Relaxed surfaces of K2PbCr2O8 (R-3m)

Miller indices refer to the conventional cell with roughly a = 5.6 Å, c = 20.8 Å. A slab's termination, or an adsorbate's site, needn't be the most stable one. Unless it was free, the lattice is the bulk crystal's, which may come from another functional.

A (0001) slab (4 Cr, 4 K, 16 O and 2 Pb atoms), relaxed in r2SCAN+rVV10:
26
Lattice="5.6368 0 0 -2.8184 4.8816 0 0 0 28.0848" pbc="T T F"
K 0 0 7.879
O 2.818 0.072 8.613
O 1.472 2.405 8.613
O 4.165 2.405 8.613
Cr 2.818 1.627 9.161
O 0 0 10.374
Pb 0 3.254 10.531
O 2.818 1.627 10.781
Cr 0 0 12.001
O 0 1.558 12.531
O -1.469 4.103 12.531
O 1.469 4.103 12.531
K 2.818 1.627 13.38
K 0 3.254 14.705
O 1.349 0.779 15.554
O 4.288 0.779 15.554
O 2.818 3.324 15.554
Cr 0 0 16.083
O 0 3.254 17.304
Pb 2.818 1.627 17.554
O 0 0 17.711
Cr 0 3.254 18.924
O -1.347 2.477 19.472
O 1.347 2.477 19.472
O 0 4.809 19.472
K 0 0 20.206

A (10-11) slab (12 Cr, 12 K, 48 O and 6 Pb atoms), relaxed in r2SCAN+rVV10 with the first 28 atoms held:
78
Lattice="7.6533 0 0 -3.5018 10.4813 0 0 0 29.8166" pbc="T T F"
Pb 2.076 2.209 12.532
Pb 4.152 7.45 12.532
K 5.993 3.689 13.476
K 0.415 8.93 13.476
O 4.202 1.367 13.736
O -1.375 6.608 13.736
O -0.051 1.472 13.804
O 1.031 4.202 13.804
O 2.025 6.713 13.804
O 3.106 9.443 13.804
O 3.646 4.619 14.069
O -1.932 9.859 14.069
Cr 2.177 5.2 14.44
Cr -3.4 10.441 14.44
Cr 4.05 1.427 15.376
Cr -1.528 6.668 15.376
O 2.582 2.009 15.747
O 4.657 7.249 15.747
O 5.197 2.425 16.013
O -1.375 5.155 16.013
O -0.381 7.666 16.013
O 0.7 10.396 16.013
O 7.603 0.02 16.08
O 2.025 5.261 16.08
K 0.234 2.939 16.34
K 2.31 8.179 16.34
Pb 4.152 4.418 17.284
Pb -1.426 9.659 17.284
Pb 7.53 0.112 8.395
O 1.306 2.222 8.714
K -1.63 6.706 8.703
K 3.845 1.783 8.793
O -0.079 4.523 8.841
O -1.213 9.629 8.86
O 4.177 4.572 9.024
O 3.648 8.096 8.994
O 1.02 7.404 9.087
O 1.84 9.981 9.099
O 6.415 2.106 9.218
Cr 0.105 3.064 9.465
Cr 2.149 8.417 9.606
Cr -1.46 9.727 10.466
Cr 4.177 4.63 10.635
O -2.987 10.399 10.641
O 0.401 3.182 11.097
O 3.133 0.241 11.172
O 3.951 3.086 11.248
O 5.592 5.256 11.162
O 3.015 5.654 11.195
O -1.406 8.241 11.151
O 2.179 8.419 11.263
K 0.45 5.996 11.489
K 5.805 0.787 11.637
K 6 0.6 18.18
K 0.2 5.872 18.328
O 1.019 1.146 18.645
O 6.125 3.449 18.554
O 5.288 6.214 18.622
O 4.352 8.782 18.569
O 2.056 3.627 18.666
O 2.711 6.613 18.654
O 0.249 8.686 18.72
O 3.637 1.469 19.176
Cr 4.126 7.239 19.182
Cr 2.11 2.142 19.35
Cr 6.154 3.451 20.21
Cr 0.544 8.805 20.351
O 1.888 9.762 20.599
O 6.463 1.887 20.718
O -0.37 4.465 20.729
O 4.655 3.773 20.823
O 4.126 7.296 20.793
O 1.863 2.239 20.956
O 0.729 7.346 20.976
K -3.195 10.085 21.024
K 2.28 5.163 21.113
O -0.656 9.646 21.103
Pb 4.275 1.275 21.422

A (01-15) slab (8 Cr, 8 K, 32 O and 4 Pb atoms), relaxed in r2SCAN+rVV10 with the first 20 atoms held:
52
Lattice="5.6368 0 0 2.8184 10.6853 0 0 0 27.4764" pbc="T T F"
O 2.818 3.226 11.576
K 2.818 5.928 12.135
Cr 5.637 8.063 12.132
Cr 2.818 1.692 12.18
K 5.637 3.827 12.177
Pb 2.818 10.22 12.156
O 5.637 6.529 12.736
O 1.468 1.445 13.092
O 4.169 1.445 13.092
O 5.637 9.114 13.367
O 2.818 7.609 14.109
O 1.468 4.593 14.384
O 4.169 4.593 14.384
O 2.818 10.194 14.74
K 2.818 0.11 15.342
K 5.637 2.211 15.299
Cr 2.818 4.346 15.297
Pb 5.637 6.503 15.321
Cr 2.818 8.66 15.344
O 2.818 2.812 15.901
O 5.637 4.462 7.772
O 1.358 1.492 8.296
O 4.279 1.492 8.296
O 5.637 7.041 8.477
K 5.637 9.782 8.866
Cr 5.637 5.489 9
Cr 5.637 1.029 9.086
Pb 2.818 3.316 9.117
K 2.818 7.425 9.105
O 2.818 10.075 9.26
O 4.275 5.195 9.919
O 6.999 5.195 9.919
O 5.637 1.695 10.585
O 2.818 0.611 10.978
O 4.288 8.311 11.219
O 6.986 8.311 11.219
O 4.168 8.412 16.257
O 7.106 8.412 16.257
O 2.818 5.427 16.498
O 5.637 4.343 16.892
O 1.362 0.842 17.558
O 4.275 0.842 17.558
O 5.637 6.649 18.217
Pb 2.818 2.722 18.359
Cr 5.637 5.008 18.39
K 5.637 9.299 18.372
Cr 5.637 0.549 18.477
K 2.818 6.941 18.611
O 2.818 9.682 19
O 1.358 4.546 19.18
O 4.279 4.546 19.18
O 5.637 1.576 19.704

A (01-18) slab (10 Cr, 10 K, 40 O and 5 Pb atoms), relaxed in r2SCAN+rVV10 with the first 25 atoms held:
65
Lattice="5.6368 0 0 0 14.7458 0 0 0 27.3811" pbc="T T F"
O 2.818 7.364 11.623
Cr 2.818 5.737 11.884
O 2.818 2.295 12.343
K 0 7.823 12.34
O 1.35 12.407 12.366
O 4.286 12.407 12.366
O 0 0.666 12.745
O 1.468 5.3 12.722
O 4.169 5.3 12.722
K 2.818 9.884 12.748
Cr 0 11.969 13.204
O 0 10.342 13.465
Pb 2.818 14.071 13.691
O 0 3.055 13.916
Cr 0 1.428 14.177
K 2.818 3.513 14.633
O 0 12.731 14.636
O 1.468 8.097 14.659
O 4.169 8.097 14.659
O 1.35 0.99 15.015
O 4.286 0.99 15.015
K 0 5.574 15.042
O 2.818 11.102 15.038
Cr 2.818 7.66 15.497
O 2.818 6.033 15.758
O 1.358 6.314 7.781
O 4.278 6.314 7.781
K 2.818 3.96 8.118
O 0 9.467 8.082
Cr 0 5.959 8.607
O 0 4.319 8.958
Pb 2.818 7.932 9.302
O 0 11.788 9.389
Cr 0 10.151 9.522
O 0 6.811 10.003
O 1.474 1.977 10.062
O 4.163 1.977 10.062
K 2.818 12.009 10.131
O 1.378 9.666 10.34
O 4.259 9.666 10.34
O 2.818 4.975 10.451
K 0 14.279 10.465
Cr 2.818 1.542 10.909
O 2.818 14.644 11.125
Pb 0 3.602 11.213
Pb 0 9.795 16.168
O 2.818 13.498 16.256
Cr 2.818 11.855 16.472
O 2.818 8.422 16.93
K 0 13.864 16.916
O 1.378 3.731 17.042
O 4.259 3.731 17.042
K 2.818 1.388 17.25
O 1.474 11.42 17.319
O 4.163 11.42 17.319
O 0 6.586 17.378
Cr 0 3.246 17.859
O 0 1.609 17.992
Pb 2.818 5.465 18.079
O 0 9.078 18.424
Cr 0 7.438 18.774
O 0 3.93 19.299
K 2.818 9.437 19.263
O 1.358 7.083 19.6
O 4.278 7.083 19.6

A (0001) slab (6 Cr, 6 K, 24 O and 3 Pb atoms), relaxed in r2SCAN+rVV10 with the first 15 atoms held:
39
Lattice="5.6368 0 0 -2.8184 4.8816 0 0 0 35.0117" pbc="T T F"
K 2.818 1.627 13.378
K 0 3.254 14.707
O 1.35 0.78 15.555
O 4.286 0.78 15.555
O 2.818 3.322 15.555
Cr 0 0 16.089
O 0 3.254 17.3
Pb 2.818 1.627 17.506
O 0 0 17.711
Cr 0 3.254 18.923
O -1.35 2.475 19.457
O 1.35 2.475 19.457
O 0 4.814 19.457
K 0 0 20.305
K 2.818 1.627 21.634
K 0 0 7.879
O 2.818 0.072 8.613
O 1.472 2.405 8.613
O 4.165 2.405 8.613
Cr 2.818 1.627 9.161
O 0 0 10.374
Pb 0 3.254 10.531
O 2.818 1.627 10.781
Cr 0 0 12.001
O 0 1.558 12.531
O -1.469 4.103 12.531
O 1.469 4.103 12.531
O 0 1.697 22.481
O -1.349 4.033 22.481
O 1.349 4.033 22.481
Cr 0 3.254 23.01
O 2.818 1.627 24.231
Pb 0 0 24.481
O 0 3.254 24.638
Cr 2.818 1.627 25.851
O 1.472 0.85 26.399
O 4.165 0.85 26.399
O 2.818 3.182 26.399
K 0 3.254 27.133
